Relaxed crystal structures

Tl2LaCl5 (Pnma), relaxed in r2SCAN+rVV10:
{"group": "Pnma", "cell": {"a": 12.613, "b": 8.96, "c": 7.99}, "sites": [["Tl", "8d", 0.6696, 0.4899, 0.5608], ["La", "4c", 0.5077, 0.25, 0.0773], ["Cl", "4c", 0.5042, 0.25, 0.4324], ["Cl", "4c", 0.7889, 0.25, 0.3395], ["Cl", "4c", 0.69, 0.25, 0.8789], ["Cl", "8d", 0.5742, 0.5448, 0.1727]]}

Tl2UCl5 (Pnma), relaxed in r2SCAN+rVV10:
{"group": "Pnma", "cell": {"a": 12.602, "b": 8.884, "c": 7.987}, "sites": [["Tl", "8d", 0.6682, 0.4904, 0.5631], ["U", "4c", 0.5053, 0.25, 0.0719], ["Cl", "4c", 0.5043, 0.25, 0.4279], ["Cl", "4c", 0.7906, 0.25, 0.3426], ["Cl", "4c", 0.6886, 0.25, 0.8817], ["Cl", "8d", 0.5732, 0.5438, 0.1726]]}

Tl16La7UCl40 (Cm), relaxed in r2SCAN+rVV10:
{"group": "Cm", "cell": {"a": 15.98, "b": 17.899, "c": 12.611, "beta": 89.91}, "sites": [["Tl", "4b", 0.2802, 0.1194, 0.6684], ["Tl", "4b", 0.7804, 0.1199, 0.6696], ["Tl", "4b", 0.4693, 0.12, 0.1697], ["Tl", "4b", 0.9695, 0.1201, 0.1691], ["Tl", "4b", 0.2193, 0.1296, 0.3317], ["Tl", "4b", 0.7192, 0.1302, 0.33], ["Tl", "4b", 0.0307, 0.1296, 0.8296], ["Tl", "4b", 0.5305, 0.1302, 0.8305], ["U", "2a", 0.0364, 0, 0.5053], ["La", "2a", 0.5388, 0, 0.5079], ["La", "2a", 0.2117, 0, 0.0078], ["La", "2a", 0.7112, 0, 0.0076], ["La", "4b", 0.4617, 0.2503, 0.4927], ["La", "4b", 0.2888, 0.25, 0.992], ["Cl", "2a", 0.2143, 0, 0.5037], ["Cl", "2a", 0.7163, 0, 0.5039], ["Cl", "2a", 0.034, 0, 0.0044], ["Cl", "2a", 0.5337, 0, 0.0043], ["Cl", "2a", 0.1702, 0, 0.7893], ["Cl", "2a", 0.6696, 0, 0.7888], ["Cl", "2a", 0.0796, 0, 0.2901], ["Cl", "2a", 0.5801, 0, 0.2889], ["Cl", "2a", 0.4396, 0, 0.6902], ["Cl", "2a", 0.9402, 0, 0.6877], ["Cl", "2a", 0.3106, 0, 0.1903], ["Cl", "2a", 0.8104, 0, 0.1898], ["Cl", "4b", 0.2842, 0.2504, 0.4957], ["Cl", "4b", 0.4664, 0.2502, 0.9957], ["Cl", "4b", 0.3301, 0.2501, 0.2108], ["Cl", "4b", 0.4198, 0.2501, 0.7113], ["Cl", "4b", 0.0604, 0.2498, 0.3099], ["Cl", "4b", 0.1895, 0.2498, 0.8097], ["Cl", "4b", 0.0861, 0.1457, 0.5734], ["Cl", "4b", 0.5866, 0.1477, 0.5742], ["Cl", "4b", 0.1638, 0.1474, 0.0744], ["Cl", "4b", 0.6635, 0.1475, 0.074], ["Cl", "4b", 0.4138, 0.1027, 0.4265], ["Cl", "4b", 0.9139, 0.1018, 0.4261], ["Cl", "4b", 0.3367, 0.1026, 0.9256], ["Cl", "4b", 0.8364, 0.1024, 0.9254]]}

Cs2TlUCl6 (P21/c), relaxed in r2SCAN+rVV10:
{"group": "P2_1/n", "cell": {"a": 7.564, "b": 8.372, "c": 11.352, "beta": 91.43}, "sites": [["Cs", "4e", 0.5319, 0.9233, 0.2525], ["U", "2a", 0, 0, 0], ["Tl", "2d", 0, 0, 0.5], ["Cl", "4e", 0.0868, 0.0232, 0.2357], ["Cl", "4e", 0.6964, 0.1721, 0.0392], ["Cl", "4e", 0.1687, 0.2847, 0.9553]]}

TlSr2Cl5 (P21/c), relaxed in r2SCAN+rVV10:
{"group": "P2_1/c", "cell": {"a": 8.927, "b": 7.802, "c": 12.526, "beta": 90.05}, "sites": [["Tl", "4e", 0.5115, 0.0468, 0.1662], ["Sr", "4e", 0.0009, 0.0273, 0.1773], ["Sr", "4e", 0.2507, 0.4299, 0.9934], ["Cl", "4e", 0.9608, 0.1624, 0.4022], ["Cl", "4e", 0.2168, 0.0451, 0.998], ["Cl", "4e", 0.5373, 0.1717, 0.4117], ["Cl", "4e", 0.2279, 0.3098, 0.219], ["Cl", "4e", 0.7849, 0.333, 0.1849]]}

TlY2Cl7 (P21/c), relaxed in r2SCAN+rVV10:
{"group": "P2_1/c", "cell": {"a": 6.859, "b": 12.612, "c": 12.422, "beta": 92.59}, "sites": [["Tl", "4e", 0.7259, 0.3068, 0.0487], ["Y", "4e", 0.2287, 0.1647, 0.2497], ["Y", "4e", 0.2694, 0.4662, 0.2669], ["Cl", "4e", 0.2421, 0.3193, 0.0982], ["Cl", "4e", 0.0054, 0.3227, 0.3246], ["Cl", "4e", 0.5018, 0.303, 0.3314], ["Cl", "4e", -0.043, 0.0885, 0.1093], ["Cl", "4e", 0.4749, 0.0815, 0.1105], ["Cl", "4e", -0.0202, 0.0587, 0.3746], ["Cl", "4e", 0.4634, 0.035, 0.3702]]}

Tl4Y7UCl28 (P1), relaxed in r2SCAN+rVV10:
{"group": "P1", "cell": {"a": 6.88, "b": 12.688, "c": 12.412, "alpha": 89.9, "beta": 93.17, "gamma": 89.94}, "sites": [["Tl", "1a", 0.7259, 0.3068, 0.0487], ["Tl", "1a", 0.2846, 0.8015, 0.4573], ["Tl", "1a", 0.2882, 0.6918, 0.9522], ["Tl", "1a", 0.7178, 0.1939, 0.5571], ["U", "1a", 0.2183, 0.1639, 0.2522], ["Y", "1a", 0.783, 0.6638, 0.2545], ["Y", "1a", 0.7809, 0.8336, 0.753], ["Y", "1a", 0.2325, 0.3337, 0.7526], ["Y", "1a", 0.2807, 0.4679, 0.2697], ["Y", "1a", 0.7208, 0.9621, 0.2356], ["Y", "1a", 0.7346, 0.5328, 0.7357], ["Y", "1a", 0.2783, 0.0319, 0.7701], ["Cl", "1a", 0.2507, 0.3237, 0.0977], ["Cl", "1a", 0.7634, 0.8168, 0.4057], ["Cl", "1a", 0.7683, 0.6788, 0.9041], ["Cl", "1a", 0.2423, 0.1794, 0.6006], ["Cl", "1a", -0.0011, 0.3354, 0.3222], ["Cl", "1a", 0.9941, 0.8251, 0.1802], ["Cl", "1a", 0.9965, 0.675, 0.6764], ["Cl", "1a", 0.0186, 0.1752, 0.8304], ["Cl", "1a", 0.5021, 0.3044, 0.3417], ["Cl", "1a", 0.4982, 0.7959, 0.1724], ["Cl", "1a", 0.5022, 0.6968, 0.6734], ["Cl", "1a", 0.512, 0.1962, 0.831], ["Cl", "1a", 0.9375, 0.083, 0.107], ["Cl", "1a", 0.0584, 0.5902, 0.3949], ["Cl", "1a", 0.0548, 0.9091, 0.8935], ["Cl", "1a", 0.9573, 0.4096, 0.6124], ["Cl", "1a", 0.4636, 0.0731, 0.1088], ["Cl", "1a", 0.5395, 0.5801, 0.3935], ["Cl", "1a", 0.5368, 0.9162, 0.8919], ["Cl", "1a", 0.4742, 0.4189, 0.6138], ["Cl", "1a", 0.9496, 0.0638, 0.3798], ["Cl", "1a", 0.0374, 0.5652, 0.1279], ["Cl", "1a", 0.0299, 0.9387, 0.6286], ["Cl", "1a", 0.9846, 0.4392, 0.8771], ["Cl", "1a", 0.4531, 0.0247, 0.3738], ["Cl", "1a", 0.5544, 0.5312, 0.1344], ["Cl", "1a", 0.5456, 0.9646, 0.6337], ["Cl", "1a", 0.4693, 0.4635, 0.8729]]}

Tl4Y7UCl28 (P1), relaxed in r2SCAN+rVV10:
{"group": "P1", "cell": {"a": 6.876, "b": 12.681, "c": 12.953, "alpha": 75.7, "beta": 89.26, "gamma": 89.72}, "sites": [["Tl", "1a", 0.7259, 0.2941, 0.0487], ["Tl", "1a", 0.2249, 0.7333, 0.462], ["Tl", "1a", 0.81, 0.3025, 0.5592], ["Tl", "1a", 0.3136, 0.7423, 0.9586], ["Y", "1a", 0.2422, 0.1085, 0.266], ["Y", "1a", 0.8082, 0.6215, 0.2507], ["U", "1a", 0.3086, 0.4133, 0.2642], ["Y", "1a", 0.7428, 0.9203, 0.2519], ["Y", "1a", 0.289, 0.1154, 0.7636], ["Y", "1a", 0.7378, 0.6216, 0.7528], ["Y", "1a", 0.2389, 0.4177, 0.7664], ["Y", "1a", 0.7902, 0.9241, 0.7485], ["Cl", "1a", 0.2494, 0.2998, 0.1046], ["Cl", "1a", 0.7552, 0.7296, 0.409], ["Cl", "1a", 0.037, 0.2496, 0.3507], ["Cl", "1a", 1.0301, 0.8012, 0.1905], ["Cl", "1a", 0.5367, 0.2255, 0.3209], ["Cl", "1a", 0.537, 0.7739, 0.1743], ["Cl", "1a", 0.9711, 0.0758, 0.1291], ["Cl", "1a", 0.073, 0.517, 0.3879], ["Cl", "1a", 0.4877, 0.0546, 0.1258], ["Cl", "1a", 0.5748, 0.4867, 0.3912], ["Cl", "1a", 0.9853, 0.972, 0.391], ["Cl", "1a", 0.077, 0.5597, 0.123], ["Cl", "1a", 0.4675, 0.9533, 0.3895], ["Cl", "1a", 0.6034, 0.5185, 0.1283], ["Cl", "1a", 0.2779, 0.3083, 0.6069], ["Cl", "1a", 0.7791, 0.7331, 0.9076], ["Cl", "1a", 0.0136, 0.2389, 0.8298], ["Cl", "1a", 1.0039, 0.7784, 0.6729], ["Cl", "1a", 0.5063, 0.2604, 0.8372], ["Cl", "1a", 0.5116, 0.7999, 0.69], ["Cl", "1a", 1.0458, 0.0628, 0.6252], ["Cl", "1a", -0.0251, 0.4889, 0.8904], ["Cl", "1a", 0.5613, 0.0788, 0.6256], ["Cl", "1a", 0.46, 0.5157, 0.8872], ["Cl", "1a", 1.0572, 0.9608, 0.886], ["Cl", "1a", -0.0354, 0.5221, 0.6329], ["Cl", "1a", 0.5421, 0.9782, 0.8877], ["Cl", "1a", 0.4801, 0.5495, 0.6292]]}
